Relaxed surfaces of CsSc2Se4 (R-3m)

Miller indices refer to the conventional cell with roughly a = 7.9 Å, c = 25.6 Å. A slab's termination, or an adsorbate's site, needn't be the most stable one. Unless it was free, the lattice is the bulk crystal's, which may come from another functional.

A (0001) slab (4 Cs, 8 Sc and 16 Se atoms), relaxed in r2SCAN+rVV10:
28
Lattice="7.5706 0 0 -3.7853 6.5563 0 0 0 34.0337" pbc="T T F"
Cs 0 0 8.48
Se 1.913 1.104 11.043
Se 5.658 1.104 11.043
Se 3.785 4.347 11.043
Se 0 4.371 11.017
Sc 0 0 12.61
Sc 3.785 0.001 12.618
Sc 1.893 3.278 12.618
Sc 5.677 3.278 12.618
Se 0 2.174 14.179
Se 3.785 2.185 14.221
Se -1.903 5.469 14.179
Se 1.903 5.469 14.179
Cs 0 4.371 16.982
Cs 0 0 17.052
Se 3.785 2.185 19.812
Se 0 2.197 19.855
Se -1.882 5.458 19.855
Se 1.882 5.458 19.855
Sc 1.893 1.093 21.416
Sc 5.677 1.093 21.416
Sc 0 4.371 21.424
Sc 3.785 4.37 21.416
Se 0 0 23.016
Se 3.785 0.024 22.991
Se 1.913 3.266 22.991
Se 5.658 3.266 22.991
Cs 0 4.371 25.554

A (10-14) slab (12 Cs, 24 Sc and 48 Se atoms), relaxed in r2SCAN+rVV10 with the first 36 atoms held:
84
Lattice="12.4017 0 0 0 15.1411 0 0 0 30.3612" pbc="T T F"
Se 11.998 3.785 12.841
Se 11.998 11.356 12.841
Se 11.975 0 12.87
Se 11.975 7.571 12.87
Sc 10.091 1.893 13.195
Sc 10.091 5.678 13.195
Sc 10.091 9.463 13.195
Sc 10.091 13.249 13.195
Se 8.184 0 13.549
Se 8.207 3.785 13.52
Se 8.184 7.571 13.549
Se 8.207 11.356 13.52
Cs 4.639 3.785 13.991
Cs 4.639 11.356 13.991
Se 1.879 1.889 15.19
Se 1.879 5.682 15.19
Se 1.879 9.459 15.19
Se 1.879 13.253 15.19
Sc 0 0 15.52
Sc 0 3.785 15.52
Sc 0 7.571 15.52
Sc 0 11.356 15.52
Se 10.523 1.889 15.85
Se 10.523 5.682 15.85
Se 10.523 9.459 15.85
Se 10.523 13.253 15.85
Cs 7.763 3.785 17.049
Cs 7.763 11.356 17.049
Se 4.217 0 17.491
Se 4.194 3.785 17.521
Se 4.217 7.571 17.491
Se 4.194 11.356 17.521
Sc 2.311 1.893 17.845
Sc 2.311 5.678 17.845
Sc 2.311 9.463 17.845
Sc 2.311 13.249 17.845
Se 6.659 3.785 8.11
Se 6.659 11.356 8.11
Se 7.292 0 8.252
Se 7.292 7.571 8.252
Se 3.463 0 8.55
Se 3.463 7.571 8.55
Sc 5.442 1.656 8.811
Sc 5.442 5.915 8.811
Sc 5.442 9.227 8.811
Sc 5.442 13.485 8.811
Cs 12.172 0 9.161
Cs 12.172 7.571 9.161
Se 9.615 1.942 10.548
Se 9.615 5.629 10.548
Se 9.615 9.512 10.548
Se 9.615 13.199 10.548
Sc 7.725 3.785 10.808
Sc 7.725 11.356 10.808
Sc 7.824 0 10.93
Sc 7.824 7.571 10.93
Se 5.865 1.877 11.313
Se 5.865 5.694 11.313
Se 5.865 9.448 11.313
Se 5.865 13.264 11.313
Cs 3.031 0 12.324
Cs 3.031 7.571 12.324
Se 0.437 0 18.195
Se 0.451 3.785 18.202
Se 0.437 7.571 18.195
Se 0.451 11.356 18.202
Cs 9.212 0 18.46
Cs 9.212 7.571 18.46
Sc 4.598 0 19.994
Sc 4.596 3.785 20.033
Sc 4.598 7.571 19.994
Sc 4.596 11.356 20.033
Se 6.842 2.213 20.264
Se 6.842 5.357 20.264
Se 6.842 9.784 20.264
Se 6.842 12.928 20.264
Se 2.951 1.889 20.619
Se 2.951 5.682 20.619
Se 2.951 9.46 20.619
Se 2.951 13.252 20.619
Se 6.843 0 21.421
Se 6.843 7.571 21.421
Cs 0.265 0 21.593
Cs 0.265 7.571 21.593

A (2 1 -3 10) slab (12 Cs, 24 Sc and 48 Se atoms), relaxed in r2SCAN+rVV10 with the first 33 atoms held:
84
Lattice="12.4017 0 0 -4.6214 19.4894 0 0 0 27.8823" pbc="T T F"
Se -0.404 4.315 11.803
Se -2.743 14.05 11.826
Cs 3.141 8.097 12.277
Se 8.207 4.153 12.462
Se 5.902 13.893 12.466
Sc 10.091 6.069 12.599
Sc 7.78 15.813 12.599
Se -0.427 7.984 12.735
Se -2.743 17.734 12.731
Cs 4.639 4.041 12.92
Se 8.184 7.822 13.394
Se 5.902 17.577 13.372
Sc 0 0 13.502
Sc -2.311 9.745 13.502
Se 1.879 1.913 13.632
Se -0.404 11.667 13.609
Cs 3.141 15.449 14.084
Se 10.523 1.755 14.273
Se 8.207 11.505 14.269
Sc 0 3.676 14.405
Sc -2.311 13.421 14.405
Se 1.879 5.597 14.537
Se -0.427 15.336 14.541
Cs 4.639 11.393 14.727
Se 10.523 5.439 15.178
Se 8.184 15.174 15.201
Sc 0 7.352 15.308
Sc -2.311 17.097 15.308
Se 1.879 9.265 15.439
Se -0.404 19.019 15.416
Cs 7.763 3.311 15.89
Se -1.879 9.107 16.079
Se -4.194 18.857 16.075
Se 6.348 8.445 8.45
Se 3.816 18.159 8.596
Cs -1.554 13.156 8.858
Se 9.419 2.851 9.086
Se 7.234 12.7 9.059
Cs -0.278 8.463 9.34
Sc 5.443 10.921 9.334
Se 3.513 12.524 9.397
Sc 7.62 1.129 9.554
Se 5.692 2.791 9.643
Cs 2.028 2.481 9.949
Sc 7.673 4.613 9.99
Se 9.436 6.559 9.957
Se 5.701 6.704 9.965
Sc 5.357 14.388 9.992
Se 7.126 16.345 9.985
Se 3.322 16.411 10.163
Se 9.594 10.324 10.838
Se 11.84 0.525 10.881
Sc 7.757 8.405 10.884
Sc 5.399 18.14 10.88
Sc 10.13 2.377 11.71
Se 5.886 10.192 11.711
Sc 7.815 12.135 11.712
Se 8.166 0.455 11.916
Cs 0.54 18.079 12.07
Se 1.886 12.979 16.148
Sc 2.264 1.289 16.217
Se 4.225 3.193 16.218
Sc -0.028 11.049 16.187
Cs 4.9 18.756 16.947
Se 0.462 3.092 17.008
Se -1.797 12.867 17.014
Sc 2.321 4.964 17.06
Sc -0.012 14.763 17.075
Cs 7.859 11.014 17.77
Se 2.074 16.435 17.757
Se 4.392 6.618 17.921
Se 0.651 6.825 17.926
Sc 2.447 8.761 17.903
Se -1.713 16.582 17.902
Sc 0.085 18.509 17.89
Se 4.321 10.621 18.337
Se 6.574 0.901 18.452
Cs 9.747 6.527 18.458
Sc 2.4 12.278 18.512
Sc 4.599 2.482 18.617
Se 2.846 0.69 18.813
Se 0.627 10.494 18.815
Se 1.524 14.771 19.39
Se 3.676 4.945 19.481

A (11-26) slab (8 Cs, 16 Sc and 32 Se atoms), relaxed in r2SCAN+rVV10 with the first 28 atoms held:
56
Lattice="12.4017 0 0 -4.6214 12.2712 0 0 0 30.2892" pbc="T T F"
Sc 5.47 0.892 12.474
Sc 3.159 7.028 12.474
Se 1.28 5.148 12.888
Se -1.059 11.278 12.863
Se 5.038 5.398 13.498
Se 2.732 11.535 13.492
Sc 3.159 3.525 13.909
Cs 7.798 7.607 13.889
Sc 0.848 9.661 13.909
Cs 6.3 11.714 13.928
Se 1.28 1.652 14.319
Se -1.036 7.786 14.325
Se 5.038 1.902 14.93
Se 2.755 8.043 14.954
Sc 3.159 0.022 15.343
Sc 0.848 6.158 15.343
Se -1.059 4.272 15.733
Se -3.341 10.413 15.757
Se 2.732 4.529 16.361
Se 0.416 10.663 16.367
Cs 7.798 0.601 16.758
Sc 0.848 2.655 16.778
Cs 6.3 4.708 16.797
Sc -1.463 8.79 16.778
Se 11.366 0.78 17.194
Se 9.06 6.918 17.188
Se 2.755 1.038 17.823
Se 0.416 7.168 17.799
Cs 4.591 2.184 7.843
Se 7.317 3.945 9.067
Se 6.212 0.032 9.974
Se 4.469 6.629 10.107
Sc 8.069 1.808 10.296
Se 9.922 0.037 10.485
Cs 0.371 2.095 11.047
Cs -1.282 6.747 11.058
Sc 3.281 10.642 11.134
Sc 5.784 4.379 11.219
Se 3.816 2.699 11.273
Se 5.194 8.573 11.302
Se 1.454 8.756 11.358
Se 7.501 2.83 12.552
Sc -1.328 5.359 18.184
Sc -3.635 11.418 18.175
Se 9.01 3.334 18.549
Se -1.912 9.748 19.25
Se 0.376 3.594 19.346
Sc 11.145 1.688 19.52
Sc 8.63 7.986 19.514
Se 6.741 10.042 19.539
Cs 2.995 5.967 19.737
Se 6.594 6.279 20.193
Se 8.699 2.066 20.593
Sc 8.46 4.767 20.713
Se -2.028 6.327 20.726
Se 7.734 11.888 20.688

A (11-26) slab (12 Cs, 24 Sc and 48 Se atoms), relaxed in r2SCAN+rVV10 with the first 28 atoms held:
84
Lattice="12.4017 0 0 -4.6214 12.2712 0 0 0 36.0274" pbc="T T F"
Sc 3.159 0.022 15.343
Sc 0.848 6.158 15.343
Se -1.059 4.272 15.733
Se -3.341 10.413 15.757
Se 2.732 4.529 16.361
Se 0.416 10.663 16.367
Cs 7.798 0.601 16.758
Sc 0.848 2.655 16.778
Cs 6.3 4.708 16.797
Sc -1.463 8.79 16.778
Se 11.366 0.78 17.194
Se 9.06 6.918 17.188
Se 2.755 1.038 17.823
Se 0.416 7.168 17.799
Sc -1.463 5.287 18.212
Sc -3.773 11.423 18.212
Se 9.06 3.407 18.626
Se 6.722 9.537 18.602
Se 0.416 3.657 19.236
Se -1.889 9.795 19.23
Sc 10.939 1.784 19.647
Cs 3.177 5.867 19.627
Sc 8.628 7.92 19.647
Cs 1.679 9.973 19.666
Se 6.745 6.046 20.064
Se 4.439 12.183 20.057
Se 0.416 0.162 20.668
Se -1.866 6.303 20.692
Cs 5.108 2.819 7.979
Se 7.859 4.172 9.59
Se 6.384 0.218 10.057
Se 4.511 6.47 10.243
Sc 8.324 1.851 10.642
Se 5.441 12.231 10.621
Cs 1.19 0.753 10.953
Cs -1.325 6.307 11.116
Sc 3.317 10.62 11.127
Se 5.245 8.557 11.183
Se 1.473 8.732 11.346
Se 4.039 2.801 11.368
Sc 6.02 4.449 11.55
Sc 5.573 0.902 12.617
Sc 3.218 7.079 12.559
Se 1.411 5.175 12.839
Se 7.613 2.765 12.916
Se -0.965 11.346 12.851
Se 2.827 11.435 13.522
Se 5.138 5.553 13.713
Sc 0.857 9.622 13.844
Sc 3.238 3.59 13.923
Cs 7.79 7.768 13.961
Cs 6.275 11.879 14.057
Se 1.328 1.721 14.29
Se -1.048 7.773 14.308
Se 4.999 1.898 15.026
Se 2.736 8.069 14.975
Sc 8.606 4.414 21.093
Sc 6.294 10.538 21.079
Se 4.407 8.638 21.509
Se 6.69 2.546 21.605
Se 10.477 2.785 22.127
Se 8.141 8.879 22.091
Sc 8.627 0.901 22.516
Cs 1.52 3.062 22.505
Sc 6.298 7.043 22.557
Cs -1.549 10.748 22.678
Se 2.095 11.24 22.898
Se 4.418 5.113 22.998
Se 8.235 5.471 23.548
Se 5.899 11.559 23.534
Sc 4.114 9.666 23.914
Sc 6.482 3.639 24.005
Se 4.361 1.552 24.158
Se 5.847 8.001 25.014
Se 8.127 1.8 25.117
Sc 1.831 12.193 25.202
Sc 3.987 6.224 25.293
Se 2.097 8.279 25.282
Cs 10.735 4.161 25.554
Se 1.924 4.539 25.941
Se 3.966 0.281 26.198
Sc 3.782 2.976 26.327
Se 3.063 10.153 26.411
Se 5.704 4.533 26.518

A (02-27) slab (10 Cs, 20 Sc and 40 Se atoms), relaxed in r2SCAN+rVV10 with the first 23 atoms held:
70
Lattice="7.5706 0 0 3.7853 23.3146 0 0 0 28.775" pbc="T T F"
Se 1.889 0.466 13.138
Se 5.682 0.466 13.138
Se 7.571 12.118 13.143
Se 3.785 12.149 13.164
Cs 7.571 15.671 13.33
Sc 3.785 9.506 13.762
Sc 7.571 9.506 13.762
Sc 5.678 21.164 13.762
Sc 9.463 21.164 13.762
Cs 7.571 3.342 14.194
Se 3.785 6.863 14.359
Se 7.571 6.894 14.38
Se 5.682 18.547 14.386
Se 9.459 18.547 14.386
Se 1.889 9.972 15.611
Se 5.682 9.972 15.611
Se 7.571 21.625 15.617
Se 3.785 21.656 15.637
Cs 3.785 1.863 15.803
Sc 1.893 7.355 16.235
Sc 5.678 7.355 16.235
Sc 3.785 19.013 16.235
Sc 7.571 19.013 16.235
Se 9.52 14.517 7.117
Se 3.788 3.797 7.796
Cs 3.767 20.666 8.27
Sc 3.609 13.866 8.916
Sc 7.869 13.851 8.939
Cs 3.758 7.937 9.099
Se 1.918 0.043 9.341
Se 5.652 0.046 9.341
Se 3.81 11.377 9.348
Sc 2.177 2.58 9.391
Sc 5.397 2.581 9.391
Se 7.596 11.355 9.383
Se 5.738 14.731 10.098
Se 7.573 3.119 10.615
Se 9.544 14.387 10.817
Cs 7.497 6.5 10.906
Sc 3.785 0.006 11.336
Sc 7.571 0.161 11.304
Se 3.787 2.844 11.347
Sc 1.92 11.679 11.324
Sc 5.678 11.766 11.282
Cs 3.811 17.345 11.739
Se 3.785 20.867 11.794
Se 1.907 9.091 11.879
Se 5.663 9.184 11.851
Se 7.571 20.745 11.859
Se 7.572 16.186 16.6
Cs 7.572 12.691 16.727
Se 3.784 16.088 16.663
Se 5.676 4.639 17.049
Se 1.892 4.637 17.051
Se 7.57 7.939 18.09
Se 3.784 7.723 18.214
Sc 5.707 16.568 18.248
Se 5.669 19.124 18.225
Se 9.472 19.126 18.225
Sc 9.434 16.572 18.251
Cs 3.786 11.162 18.386
Sc 3.784 5.266 18.72
Sc 7.569 5.473 18.67
Cs 7.569 21.865 19.141
Se 5.608 14.584 19.942
Se 9.543 14.611 19.971
Se 7.563 15.765 20.552
Se 7.578 3.667 20.668
Se 1.803 5.23 20.809
Se 5.763 5.205 20.814
